Relaxed structures from a DFT study of C on O's site in a stack of orthorhombic Hf0.5Zr0.5O2 between TiN(111) electrodes with 5.6 more O per nm²

They can include metastable forms and reference structures, such as a clean host or a free molecule. Learned potentials proposed many of the starting structures, and made any amorphous part.

A periodic cell (CHf36N60O161Ti80Zr36), relaxed in r2SCAN:
374
Lattice="15.1531 0 0 0 10.5307 0 -0.4786 1.3889 25.1728" pbc="T T T"
Ti 1.719 2.496 0.029
Ti 7.693 2.519 0.019
Ti 4.669 2.566 0.02
Ti 9.175 5.085 0.033
Ti 6.156 5.196 0.001
Ti 12.284 5.241 0.012
Ti 1.695 7.774 0.041
Ti 4.652 7.842 0.013
Ti 7.727 7.798 0.009
Ti 10.726 7.816 0.019
Ti 9.187 10.344 0.039
Ti 3.171 10.368 0.047
Ti 3.206 5.124 0.071
N 13.77 0.839 1.049
N 12.245 3.454 0.998
N 1.664 0.771 1.129
N 4.683 0.788 1.124
N 7.693 0.776 1.133
N 10.716 0.773 1.096
N 0.18 3.436 1.074
N 6.19 3.432 1.12
N 1.648 6.028 1.116
N 7.696 6.042 1.126
N 10.74 6.017 1.071
N 4.689 6.071 1.143
N 13.777 6.085 1.112
N 0.13 8.702 1.068
N 6.198 8.694 1.112
N 12.265 8.717 1.078
N 3.187 3.399 1.17
N 9.184 3.373 1.165
N 9.214 8.639 1.158
N 3.172 8.661 1.17
Ti 13.784 4.316 2.241
Ti 0.117 1.663 2.273
Ti 3.158 1.661 2.31
Ti 6.192 1.673 2.316
Ti 9.221 1.653 2.305
Ti 12.273 1.692 2.25
Ti 1.66 4.294 2.294
Ti 4.697 4.29 2.338
Ti 7.689 4.28 2.329
Ti 10.723 4.276 2.269
Ti 0.116 6.936 2.289
Ti 3.187 6.938 2.326
Ti 6.192 6.936 2.312
Ti 9.222 6.925 2.303
Ti 12.271 6.951 2.293
Ti 1.662 9.569 2.292
Ti 4.684 9.552 2.324
Ti 7.702 9.55 2.327
Ti 10.727 9.559 2.281
Ti 13.768 9.599 2.257
N 1.646 2.548 3.535
N 10.741 2.543 3.528
N 13.771 2.562 3.501
N 0.129 5.185 3.522
N 12.257 5.184 3.509
N 1.637 7.812 3.532
N 10.747 7.804 3.534
N 13.767 7.824 3.511
N 0.128 10.453 3.521
N 12.257 10.46 3.505
N 4.686 2.533 3.573
N 7.704 2.523 3.578
N 3.172 5.179 3.561
N 6.192 5.16 3.579
N 9.216 5.157 3.554
N 4.691 7.81 3.574
N 7.708 7.792 3.574
N 3.169 10.444 3.559
N 6.193 10.423 3.571
N 9.214 10.423 3.558
Ti 1.632 0.807 4.779
Ti 4.693 0.785 4.811
Ti 7.696 0.752 4.822
Ti 10.737 0.789 4.779
Ti 13.769 0.798 4.759
Ti 0.123 3.431 4.757
Ti 3.172 3.431 4.809
Ti 9.226 3.417 4.802
Ti 12.267 3.441 4.75
Ti 7.691 6.03 4.825
Ti 10.73 6.046 4.783
Ti 1.638 6.067 4.787
Ti 4.691 6.067 4.806
Ti 13.774 6.055 4.778
Ti 6.211 8.646 4.849
Ti 0.104 8.688 4.752
Ti 3.148 8.683 4.793
Ti 9.239 8.668 4.79
Ti 12.273 8.706 4.761
Ti 6.201 3.386 4.851
N 12.261 1.7 5.933
N 1.639 4.323 5.945
N 10.742 4.326 5.94
N 12.261 6.958 5.942
N 1.621 9.584 5.944
N 10.743 9.594 5.936
N 6.186 1.627 6.033
N 9.239 1.65 5.976
N 0.131 1.681 5.959
N 3.153 1.688 5.956
N 7.717 4.241 6.049
N 4.672 4.273 6.017
N 13.762 4.31 5.965
N 0.134 6.946 5.964
N 6.185 6.887 6.039
N 9.243 6.916 5.977
N 3.159 6.961 5.954
N 4.669 9.538 5.991
N 13.761 9.577 5.952
N 7.718 9.51 6.052
Ti 1.671 2.589 7.042
Ti 10.77 2.596 7.029
Ti 3.14 5.226 7.046
Ti 12.212 5.208 7.033
Ti 1.677 7.851 7.046
Ti 10.772 7.866 7.033
Ti 0.122 10.456 7.043
Ti 12.222 10.481 7.029
Ti 7.726 2.426 7.128
Ti 13.769 2.558 7.052
Ti 6.186 5.113 7.112
Ti 0.139 5.19 7.058
Ti 9.246 5.189 7.09
Ti 7.728 7.713 7.115
Ti 4.641 7.801 7.105
Ti 13.773 7.828 7.054
Ti 3.18 10.496 7.077
Ti 9.248 10.453 7.087
Ti 4.64 2.437 7.176
Ti 6.12 10.433 7.176
O 1.537 0.864 8.294
O 10.755 0.867 8.262
O 3.12 3.532 8.279
O 12.297 3.492 8.324
O 1.604 6.125 8.326
O 10.746 6.15 8.277
O 3.107 8.723 8.278
O 12.306 8.77 8.297
O 7.643 0.613 8.496
C 4.531 0.673 8.497
O 13.921 0.794 8.481
O 6.4 3.287 8.535
O 9.364 3.277 8.512
O -0.035 3.429 8.512
O 4.555 5.915 8.531
O 7.568 5.889 8.493
O 13.952 6.064 8.502
O 6.373 8.502 8.532
O 9.361 8.526 8.509
O -0.041 8.7 8.523
Hf 0.505 1.798 9.8
Hf 13.469 4.428 9.777
Hf 0.5 7.071 9.815
Hf 13.466 9.681 9.766
Hf 5.834 1.561 9.908
Hf 8.033 4.188 9.876
Hf 5.853 6.848 9.903
Hf 8.027 9.479 9.86
Hf 10.635 1.96 9.996
Hf 3.312 4.594 10.023
Hf 10.584 7.201 10.025
Hf 3.413 9.927 9.956
O 12.087 5.797 10.608
O 12.109 11.087 10.621
O 1.848 3.195 10.656
O 9.258 5.749 10.722
O 1.849 8.449 10.675
O 9.334 11.077 10.748
O 1.969 0.655 10.843
O 4.601 3.164 10.791
O 4.64 8.433 10.804
O 12.024 8.53 10.813
O 12.04 3.264 10.853
O 6.665 5.231 10.895
O 1.919 5.904 10.869
O 7.24 7.841 10.934
O 7.215 2.659 10.992
O 6.762 10.514 10.988
O 14.522 3.203 11.135
O 14.58 5.835 11.14
O 14.507 8.458 11.144
O 14.608 11.084 11.104
O 9.509 3.297 11.238
O 9.451 8.645 11.188
O 4.439 5.954 11.265
O 4.497 0.696 11.387
Zr 13.063 1.917 12.141
Zr 3.091 2.124 12.1
Zr 10.866 4.697 12.085
Zr 3.093 7.405 12.096
Zr 0.952 9.828 12.146
Zr 10.867 10.02 12.056
Zr 0.913 4.564 12.18
Zr 13.051 7.21 12.154
O 10.672 6.816 12.268
Zr 8.422 1.686 12.391
Zr 5.502 4.335 12.412
Zr 8.466 7.026 12.414
Zr 5.472 9.632 12.467
O 1.657 3.069 13.443
O 11.838 3.199 13.396
O 12.417 5.639 13.365
O 7.106 5.765 13.417
O 2.139 5.857 13.44
O 1.654 8.341 13.45
O 6.92 8.393 13.443
O 11.92 8.543 13.411
O 12.312 10.986 13.411
O 2.127 11.114 13.44
O 6.865 3.126 13.494
O 7.043 11.032 13.49
O 4.315 2.661 13.721
O 4.346 7.931 13.717
O 9.628 10.531 13.669
O 9.686 5.198 13.776
O 14.208 2.445 13.883
O -0.18 5.067 13.936
O 14.209 7.698 13.884
O -0.223 10.361 13.871
O 9.219 2.57 14.057
O 4.738 5.238 14.091
O 9.221 7.867 14.129
O 4.713 10.5 14.167
Hf 10.914 1.602 14.598
Hf 10.947 6.873 14.56
Hf 0.731 1.564 14.701
Hf 3.046 4.246 14.651
Hf 8.119 4.243 14.725
Hf 13.267 4.186 14.661
Hf 0.737 6.835 14.703
Hf 5.866 6.889 14.721
Hf 3.029 9.5 14.671
Hf 8.112 9.54 14.737
Hf 13.272 9.496 14.677
Hf 5.828 1.641 14.761
O 12.211 5.611 15.845
O 11.864 2.965 15.894
O 11.857 8.237 15.893
O 12.206 10.867 15.914
O 1.757 2.961 15.959
O 6.802 3.001 16.028
O 2.116 5.596 15.973
O 7.152 5.63 15.973
O 1.761 8.219 15.973
O 6.805 8.273 15.997
O 2.097 10.86 15.981
O 7.142 10.904 16.007
O 9.849 6.353 16.341
O -0.286 1.037 16.45
O 9.828 1.069 16.361
O 4.132 3.709 16.409
O 4.119 8.976 16.435
O 14.258 8.959 16.438
O 4.797 1.133 16.55
O 9.164 3.728 16.468
O 14.235 3.688 16.456
O -0.269 6.313 16.457
O 4.806 6.394 16.495
O 9.152 9.027 16.495
Zr 10.847 4.598 17.148
Zr 13.205 1.932 17.204
Zr 8.234 7.211 17.243
Zr 13.216 7.217 17.173
Zr 10.835 9.854 17.208
Zr 8.208 1.947 17.254
Zr 3.116 1.966 17.284
Zr 0.741 4.572 17.253
Zr 5.763 4.594 17.271
Zr 3.137 7.218 17.273
Zr 0.739 9.84 17.289
Zr 5.759 9.853 17.271
O 12.207 5.856 18.409
O 11.835 3.22 18.454
O 7.148 5.907 18.53
O 11.858 8.485 18.459
O 12.198 11.126 18.516
O 7.154 11.159 18.548
O 1.762 3.264 18.574
O 6.817 3.277 18.592
O 2.094 5.886 18.567
O 1.779 8.527 18.583
O 6.803 8.534 18.59
O 2.083 11.166 18.583
O 14.257 2.531 18.934
O 9.794 5.199 18.865
O 14.257 7.84 18.928
O 4.15 2.591 19.034
O 9.206 2.552 18.987
O -0.303 5.193 18.975
O 4.726 5.207 18.998
O 4.164 7.848 19.024
O 9.217 7.831 18.969
O -0.296 10.448 19.028
O 4.737 10.469 19.017
O 9.805 10.453 18.956
Hf 13.168 4.27 19.688
Hf 10.902 6.902 19.711
Hf 0.706 1.672 19.817
Hf 5.82 1.672 19.779
Hf 10.857 1.659 19.761
Hf 3.095 4.299 19.84
Hf 8.221 4.31 19.792
Hf 0.703 6.926 19.766
Hf 5.826 6.932 19.782
Hf 3.133 9.55 19.84
Hf 8.183 9.547 19.8
Hf 13.175 9.523 19.752
O 12.178 5.6 20.924
O 11.845 2.978 21.032
O 11.821 8.251 21.02
O 7.109 5.578 21.081
O 7.119 10.854 21.088
O 12.205 10.927 21.123
O 1.703 2.982 21.168
O 6.766 2.983 21.195
O 2.076 5.628 21.169
O 6.804 8.216 21.211
O 1.687 8.253 21.179
O 2.126 10.875 21.174
O 14.213 3.636 21.339
O 9.71 6.242 21.275
O 9.23 3.619 21.444
O -0.344 6.345 21.408
O 4.737 6.288 21.422
O 14.163 8.965 21.422
O 9.741 11.519 21.39
O 4.76 11.564 21.438
O 4.122 3.648 21.548
O 9.22 8.881 21.476
O -0.306 11.547 21.52
O 4.132 8.881 21.555
Zr 8.204 1.923 22.238
Zr 10.824 9.814 22.219
Zr 3.153 1.928 22.266
Zr 13.273 2.058 22.333
Zr 10.849 4.674 22.283
Zr 3.139 7.116 22.31
Zr 8.229 7.088 22.282
Zr 0.604 9.797 22.261
Zr 0.464 4.695 22.357
Zr 5.696 4.675 22.391
Zr 5.696 9.92 22.394
Zr 13.265 7.245 22.503
O 11.704 6.257 23.304
O 14.053 5.467 23.605
O 11.828 3.186 23.725
O 11.836 8.769 23.716
O -0.304 3.005 23.819
O 9.555 5.311 23.785
O 7.012 5.815 23.761
O -0.271 8.384 23.812
O 7.163 11.001 23.784
O 5.706 3.186 23.91
O 1.437 5.685 23.919
O 4.209 5.705 23.863
O 5.705 8.468 23.929
O 1.21 10.896 23.931
O 4.209 10.952 23.866
O 13.303 11.15 23.877
O 8.64 2.848 23.998
O 2.72 2.963 23.98
O 8.702 8.181 23.981
O 2.704 8.265 23.97
O 10.206 10.888 23.952
Ti 13.376 3.99 25.076
Ti -0.362 6.609 25.102
Ti 13.293 9.205 25.101
Ti -0.31 11.877 25.142
Ti 11.761 11.861 25.146
Ti 10.162 3.905 25.164
Ti 5.705 11.844 25.162
